Relaxed structures from a DFT study of acetic acid adsorbed on chlorinated rutile TiO2(110), with 2.6 terminal Cl and 2.6 bridging Cl per nm²

They can include metastable forms and reference structures, such as a clean host or a free molecule. Learned potentials proposed many of the starting structures, and made any amorphous part.

A slab (C2Cl6H16O77Ti36), relaxed in r2SCAN+rVV10 with the first 54 atoms held:
137
Lattice="10.9719 0 0 3.3121 10.4601 0 0 0 32" pbc="T T F"
H 0.694 0.504 5
H 3.074 2.247 5
H 5.455 3.991 5
H 7.835 5.734 5
H 10.216 7.477 5
H 12.597 9.221 5
H 6.2 1.511 5.433
O 2.484 1.582 5.391
O 4.865 3.325 5.391
H 8.581 3.255 5.433
H 10.962 4.998 5.433
O 7.245 5.068 5.391
H 2.371 6.741 5.433
O 9.626 6.812 5.391
H 4.751 8.485 5.433
O 12.007 8.555 5.391
H 7.132 10.228 5.433
O 3.415 10.299 5.391
O 6.676 0.872 6.001
O 9.057 2.615 6.001
O 11.438 4.358 6.001
O 2.846 6.102 6.001
O 5.227 7.845 6.001
O 7.608 9.588 6.001
Ti 0 0 7.27
Ti 5.486 0 7.27
O 9.032 0.152 7.27
O 4.321 1.591 7.27
Ti 2.381 1.743 7.27
Ti 7.867 1.743 7.27
O 11.413 1.895 7.27
O 6.701 3.335 7.27
Ti 4.761 3.487 7.27
Ti 10.247 3.487 7.27
O 2.821 3.639 7.27
O 9.082 5.078 7.27
Ti 1.656 5.23 7.27
Ti 7.142 5.23 7.27
O 5.202 5.382 7.27
O 11.463 6.821 7.27
Ti 4.037 6.973 7.27
Ti 9.523 6.973 7.27
O 7.583 7.125 7.27
O 2.871 8.565 7.27
Ti 6.417 8.717 7.27
Ti 11.903 8.717 7.27
O 9.963 8.869 7.27
O 5.252 10.308 7.27
O 6.676 0.872 8.538
O 9.057 2.615 8.538
O 11.438 4.358 8.538
O 2.846 6.102 8.538
O 5.227 7.845 8.538
O 7.608 9.588 8.538
O 2.412 1.74 9.3
O 4.765 3.457 9.295
O 7.163 5.217 9.276
O 9.556 6.976 9.29
O 11.912 8.705 9.284
O 3.338 10.455 9.268
Ti 5.916 4.313 10.448
Ti 13.098 9.566 10.405
O 8.625 0.713 10.538
Ti 1.268 0.907 10.474
O 11 2.455 10.536
Ti 9.069 2.627 10.545
O 7.137 2.753 10.54
O 2.415 4.197 10.531
O 9.507 4.492 10.534
O 4.802 5.944 10.52
Ti 2.856 6.096 10.546
Ti 8.38 6.128 10.467
O 11.898 6.245 10.536
O 7.184 7.689 10.521
O 3.302 7.987 10.542
O 9.565 9.44 10.547
Ti 7.61 9.591 10.523
O 5.689 9.73 10.543
Ti 6.696 0.849 10.568
O 4.759 1.008 10.563
Ti 11.466 4.345 10.588
Ti 5.243 7.825 10.639
Ti 10.694 7.8 10.649
Ti 3.605 2.623 10.712
O 0.005 0 11.759
O 4.795 3.494 11.835
O 7.167 5.217 11.774
O 9.527 6.959 11.821
O 11.923 8.715 11.827
O 2.388 1.724 11.856
O 11.464 4.371 12.502
O 2.858 6.056 12.49
O 5.263 7.815 12.534
O 7.619 9.563 12.508
O 6.686 0.888 12.573
O 9.054 2.623 12.558
Ti 7.166 5.223 13.539
Ti 3.332 10.436 13.552
O 9.041 0.163 13.749
Ti 7.897 1.742 13.662
O 2.902 8.556 13.705
Ti 11.908 8.718 13.707
O 11.415 1.87 13.793
Ti 10.405 3.58 13.842
O 9.081 5.076 13.845
O 5.262 5.384 13.804
Ti 3.943 6.884 13.764
O 7.579 7.08 13.844
Ti 6.474 8.743 13.802
O 9.997 8.861 13.847
O 5.231 10.27 13.785
O 4.336 1.595 13.884
Ti 2.38 1.747 13.925
O 6.743 3.345 13.858
O 2.851 3.593 13.878
O 11.47 6.854 13.876
Ti 8.694 10.388 13.886
Ti 4.802 3.503 14.036
Ti 1.689 5.242 13.972
Ti 9.526 6.959 14.052
O 11.473 4.361 15.035
O 2.874 6.12 15.008
O 7.587 9.556 14.998
Cl 9.114 2.64 15.641
Cl 6.689 0.786 15.651
Cl 5.231 7.819 15.663
O 12.328 8.912 15.844
O 14.073 10.272 15.782
Cl 2.183 1.533 16.247
H 0.497 0.294 16.297
Cl 4.858 3.667 16.251
Cl 9.477 6.963 16.272
C 13.188 9.527 16.456
C 13.322 9.514 17.931
H 3.35 9.163 18.2
H 9.9 0.073 18.31
H 12.565 8.868 18.363

A slab (C2Cl6H16O77Ti36), relaxed in r2SCAN+rVV10 with the first 54 atoms held:
137
Lattice="10.9719 0 0 3.3121 10.4601 0 0 0 32" pbc="T T F"
H 0.694 0.504 5
H 3.074 2.247 5
H 5.455 3.991 5
H 7.835 5.734 5
H 10.216 7.477 5
H 12.597 9.221 5
H 6.2 1.511 5.433
O 2.484 1.582 5.391
O 4.865 3.325 5.391
H 8.581 3.255 5.433
H 10.962 4.998 5.433
O 7.245 5.068 5.391
H 2.371 6.741 5.433
O 9.626 6.812 5.391
H 4.751 8.485 5.433
O 12.007 8.555 5.391
H 7.132 10.228 5.433
O 3.415 10.299 5.391
O 6.676 0.872 6.001
O 9.057 2.615 6.001
O 11.438 4.358 6.001
O 2.846 6.102 6.001
O 5.227 7.845 6.001
O 7.608 9.588 6.001
Ti 0 0 7.27
Ti 5.486 0 7.27
O 9.032 0.152 7.27
O 4.321 1.591 7.27
Ti 2.381 1.743 7.27
Ti 7.867 1.743 7.27
O 11.413 1.895 7.27
O 6.701 3.335 7.27
Ti 4.761 3.487 7.27
Ti 10.247 3.487 7.27
O 2.821 3.639 7.27
O 9.082 5.078 7.27
Ti 1.656 5.23 7.27
Ti 7.142 5.23 7.27
O 5.202 5.382 7.27
O 11.463 6.821 7.27
Ti 4.037 6.973 7.27
Ti 9.523 6.973 7.27
O 7.583 7.125 7.27
O 2.871 8.565 7.27
Ti 6.417 8.717 7.27
Ti 11.903 8.717 7.27
O 9.963 8.869 7.27
O 5.252 10.308 7.27
O 6.676 0.872 8.538
O 9.057 2.615 8.538
O 11.438 4.358 8.538
O 2.846 6.102 8.538
O 5.227 7.845 8.538
O 7.608 9.588 8.538
O 2.421 1.745 9.292
O 4.766 3.457 9.292
O 7.165 5.217 9.271
O 9.56 6.978 9.293
O 11.903 8.699 9.289
O 3.334 10.452 9.268
Ti 5.912 4.309 10.445
Ti 8.383 6.124 10.449
Ti 13.089 9.555 10.399
O 8.627 0.712 10.533
Ti 1.284 0.916 10.464
O 11 2.453 10.528
Ti 9.074 2.616 10.548
O 7.139 2.75 10.544
O 2.418 4.202 10.534
O 9.507 4.489 10.538
O 4.802 5.946 10.518
Ti 2.858 6.092 10.536
O 11.897 6.244 10.542
O 7.181 7.689 10.525
O 3.302 7.988 10.532
Ti 7.613 9.585 10.529
O 5.688 9.729 10.536
Ti 6.695 0.852 10.566
O 4.765 1.008 10.57
Ti 11.463 4.347 10.582
Ti 5.241 7.83 10.63
O 9.565 9.438 10.555
Ti 3.598 2.615 10.731
Ti 10.707 7.81 10.681
O 2.381 1.72 11.836
O 4.801 3.499 11.835
O 7.163 5.219 11.765
O 9.519 6.955 11.826
O 11.937 8.717 11.843
O 3.317 10.458 11.755
O 11.466 4.353 12.498
O 2.866 6.082 12.489
O 5.239 7.829 12.539
O 7.608 9.567 12.508
O 6.713 0.875 12.582
O 9.066 2.599 12.564
Ti 7.155 5.222 13.528
Ti 3.331 10.451 13.515
Ti 7.896 1.747 13.684
Ti 3.955 6.903 13.748
O 9.079 0.161 13.838
O 11.416 1.869 13.812
O 6.748 3.343 13.846
Ti 10.395 3.571 13.847
O 9.075 5.061 13.816
O 5.251 5.392 13.792
O 11.457 6.834 13.831
O 7.568 7.08 13.823
O 2.918 8.589 13.788
Ti 6.482 8.735 13.821
Ti 11.904 8.714 13.776
O 9.986 8.854 13.825
O 5.229 10.277 13.808
O 4.342 1.597 13.869
O 2.857 3.604 13.864
Ti 1.694 5.204 13.935
Ti 8.697 10.391 13.874
Ti 2.377 1.716 14.023
Ti 4.792 3.499 14.019
Ti 9.533 6.944 13.991
O 11.478 4.375 15.024
O 2.842 6.136 15.015
O 7.594 9.555 14.999
Cl 6.672 0.797 15.649
Cl 9.123 2.641 15.648
Cl 5.221 7.822 15.66
O 12.052 8.732 15.786
Cl 2.246 1.597 16.237
Cl 4.881 3.694 16.234
Cl 9.436 6.905 16.235
H 2.32 6.81 16.342
C 12.253 8.304 16.938
O 12.948 7.246 17.188
H 10.623 9.085 18.003
C 11.707 9.033 18.11
H 12.082 10.057 18.086
H 11.981 8.545 19.04

A slab (C2Cl6H16O77Ti36), relaxed in r2SCAN+rVV10 with the first 54 atoms held:
137
Lattice="10.9719 0 0 3.3121 10.4601 0 0 0 32" pbc="T T F"
H 0.694 0.504 5
H 3.074 2.247 5
H 5.455 3.991 5
H 7.835 5.734 5
H 10.216 7.477 5
H 12.597 9.221 5
H 6.2 1.511 5.433
O 2.484 1.582 5.391
O 4.865 3.325 5.391
H 8.581 3.255 5.433
H 10.962 4.998 5.433
O 7.245 5.068 5.391
H 2.371 6.741 5.433
O 9.626 6.812 5.391
H 4.751 8.485 5.433
O 12.007 8.555 5.391
H 7.132 10.228 5.433
O 3.415 10.299 5.391
O 6.676 0.872 6.001
O 9.057 2.615 6.001
O 11.438 4.358 6.001
O 2.846 6.102 6.001
O 5.227 7.845 6.001
O 7.608 9.588 6.001
Ti 0 0 7.27
Ti 5.486 0 7.27
O 9.032 0.152 7.27
O 4.321 1.591 7.27
Ti 2.381 1.743 7.27
Ti 7.867 1.743 7.27
O 11.413 1.895 7.27
O 6.701 3.335 7.27
Ti 4.761 3.487 7.27
Ti 10.247 3.487 7.27
O 2.821 3.639 7.27
O 9.082 5.078 7.27
Ti 1.656 5.23 7.27
Ti 7.142 5.23 7.27
O 5.202 5.382 7.27
O 11.463 6.821 7.27
Ti 4.037 6.973 7.27
Ti 9.523 6.973 7.27
O 7.583 7.125 7.27
O 2.871 8.565 7.27
Ti 6.417 8.717 7.27
Ti 11.903 8.717 7.27
O 9.963 8.869 7.27
O 5.252 10.308 7.27
O 6.676 0.872 8.538
O 9.057 2.615 8.538
O 11.438 4.358 8.538
O 2.846 6.102 8.538
O 5.227 7.845 8.538
O 7.608 9.588 8.538
O 2.421 1.745 9.292
O 4.766 3.458 9.292
O 7.165 5.217 9.271
O 9.56 6.979 9.293
O 11.903 8.7 9.289
O 3.333 10.452 9.268
Ti 5.911 4.31 10.445
Ti 8.383 6.125 10.449
Ti 13.089 9.556 10.399
O 8.627 0.713 10.533
Ti 1.283 0.916 10.464
O 10.999 2.454 10.528
Ti 9.074 2.616 10.548
O 7.138 2.751 10.543
O 2.418 4.203 10.534
O 9.507 4.49 10.538
O 4.802 5.947 10.518
Ti 2.859 6.091 10.536
O 11.896 6.245 10.542
O 7.181 7.689 10.525
O 3.302 7.989 10.532
Ti 7.614 9.584 10.529
O 5.688 9.729 10.535
Ti 6.694 0.854 10.566
O 4.765 1.009 10.569
Ti 11.462 4.349 10.582
Ti 5.24 7.832 10.63
O 9.565 9.438 10.555
Ti 3.597 2.615 10.731
Ti 10.707 7.811 10.681
O 2.38 1.722 11.836
O 4.8 3.499 11.835
O 7.163 5.22 11.765
O 9.519 6.955 11.826
O 11.936 8.718 11.842
O 3.316 10.459 11.755
O 11.465 4.354 12.498
O 2.865 6.083 12.489
O 5.238 7.831 12.539
O 7.607 9.568 12.508
O 6.712 0.876 12.582
O 9.066 2.6 12.564
Ti 7.154 5.224 13.528
Ti 3.33 10.452 13.516
Ti 7.896 1.748 13.683
Ti 3.955 6.904 13.748
O 9.078 0.163 13.837
O 11.415 1.87 13.812
O 6.748 3.344 13.846
Ti 10.395 3.572 13.847
O 9.074 5.062 13.816
O 5.25 5.394 13.792
O 11.456 6.835 13.83
O 7.568 7.081 13.824
O 2.917 8.59 13.788
Ti 6.481 8.736 13.822
Ti 11.903 8.715 13.776
O 9.985 8.855 13.824
O 5.228 10.278 13.809
O 4.341 1.598 13.869
O 2.857 3.605 13.865
Ti 1.694 5.205 13.936
Ti 8.696 10.392 13.873
Ti 2.376 1.718 14.024
Ti 4.792 3.499 14.02
Ti 9.533 6.944 13.991
O 11.477 4.376 15.024
O 2.84 6.138 15.015
O 7.593 9.556 14.999
Cl 6.671 0.799 15.648
Cl 9.122 2.642 15.648
Cl 5.22 7.824 15.661
O 12.049 8.736 15.784
Cl 2.245 1.598 16.238
Cl 4.88 3.696 16.234
Cl 9.437 6.906 16.235
H 2.32 6.815 16.342
C 12.255 8.313 16.937
O 12.951 7.255 17.187
H 10.626 9.072 18.016
C 11.713 9.044 18.108
H 12.064 10.076 18.07
H 12.006 8.57 19.04

A slab (Cl6H12O75Ti36), relaxed in r2SCAN+rVV10 with the first 54 atoms held:
129
Lattice="10.9719 0 0 3.3121 10.4601 0 0 0 28" pbc="T T F"
H 0.694 0.504 5
H 3.074 2.247 5
H 5.455 3.991 5
H 7.835 5.734 5
H 10.216 7.477 5
H 12.597 9.221 5
H 6.2 1.511 5.433
O 2.484 1.582 5.391
O 4.865 3.325 5.391
H 8.581 3.255 5.433
H 10.962 4.998 5.433
O 7.245 5.068 5.391
H 2.371 6.741 5.433
O 9.626 6.812 5.391
H 4.751 8.485 5.433
O 12.007 8.555 5.391
H 7.132 10.228 5.433
O 3.415 10.299 5.391
O 6.676 0.872 6.001
O 9.057 2.615 6.001
O 11.438 4.358 6.001
O 2.846 6.102 6.001
O 5.227 7.845 6.001
O 7.608 9.588 6.001
Ti 0 0 7.27
Ti 5.486 0 7.27
O 9.032 0.152 7.27
O 4.321 1.591 7.27
Ti 2.381 1.743 7.27
Ti 7.867 1.743 7.27
O 11.413 1.895 7.27
O 6.701 3.335 7.27
Ti 4.761 3.487 7.27
Ti 10.247 3.487 7.27
O 2.821 3.639 7.27
O 9.082 5.078 7.27
Ti 1.656 5.23 7.27
Ti 7.142 5.23 7.27
O 5.202 5.382 7.27
O 11.463 6.821 7.27
Ti 4.037 6.973 7.27
Ti 9.523 6.973 7.27
O 7.583 7.125 7.27
O 2.871 8.565 7.27
Ti 6.417 8.717 7.27
Ti 11.903 8.717 7.27
O 9.963 8.869 7.27
O 5.252 10.308 7.27
O 6.676 0.872 8.538
O 9.057 2.615 8.538
O 11.438 4.358 8.538
O 2.846 6.102 8.538
O 5.227 7.845 8.538
O 7.608 9.588 8.538
O 0.033 0.006 9.267
O 2.416 1.745 9.303
O 4.762 3.457 9.297
O 7.162 5.219 9.279
O 9.542 6.968 9.285
O 11.909 8.704 9.272
Ti 5.909 4.312 10.445
Ti 13.113 9.578 10.354
O 8.629 0.709 10.528
Ti 1.299 0.928 10.498
O 10.999 2.453 10.542
O 7.138 2.752 10.546
O 2.418 4.205 10.549
O 9.502 4.488 10.543
O 4.8 5.948 10.53
Ti 8.357 6.114 10.493
O 11.894 6.249 10.531
O 7.179 7.688 10.535
O 3.298 7.995 10.527
O 9.566 9.438 10.543
Ti 7.609 9.591 10.532
O 5.687 9.733 10.541
Ti 6.697 0.85 10.573
O 4.766 1.01 10.574
Ti 9.07 2.621 10.551
Ti 11.465 4.344 10.597
Ti 2.856 6.1 10.562
Ti 10.662 7.774 10.595
Ti 3.604 2.625 10.735
Ti 5.236 7.832 10.654
O 2.384 1.722 11.847
O 4.803 3.503 11.838
O 7.166 5.218 11.78
O 9.535 6.96 11.809
O 11.929 8.723 11.795
O 14.274 10.437 11.778
O 11.459 4.37 12.504
O 2.853 6.112 12.503
O 5.225 7.843 12.546
O 7.611 9.569 12.508
O 6.718 0.874 12.582
O 9.062 2.588 12.57
Ti 3.328 10.452 13.545
Ti 7.163 5.23 13.553
Ti 11.888 8.731 13.58
Ti 7.888 1.76 13.698
O 11.406 1.862 13.82
O 9.082 5.081 13.85
O 5.264 5.4 13.805
Ti 3.937 6.906 13.828
O 7.583 7.088 13.844
Ti 6.477 8.737 13.816
O 9.993 8.862 13.841
O 5.216 10.275 13.82
O 9.055 0.133 13.89
O 4.342 1.603 13.878
O 6.751 3.348 13.855
O 2.853 3.601 13.867
Ti 10.396 3.582 13.861
O 11.481 6.872 13.892
O 2.854 8.586 13.891
Ti 8.686 10.409 13.887
Ti 2.373 1.729 14.046
Ti 4.782 3.518 14.037
Ti 1.696 5.234 13.964
Ti 9.544 6.967 14.078
O 11.475 4.368 15.034
O 2.879 6.086 15.026
O 7.585 9.566 14.999
Cl 9.116 2.645 15.649
Cl 6.681 0.779 15.659
Cl 5.244 7.827 15.668
Cl 2.247 1.602 16.247
Cl 4.884 3.681 16.24
Cl 9.49 6.982 16.284
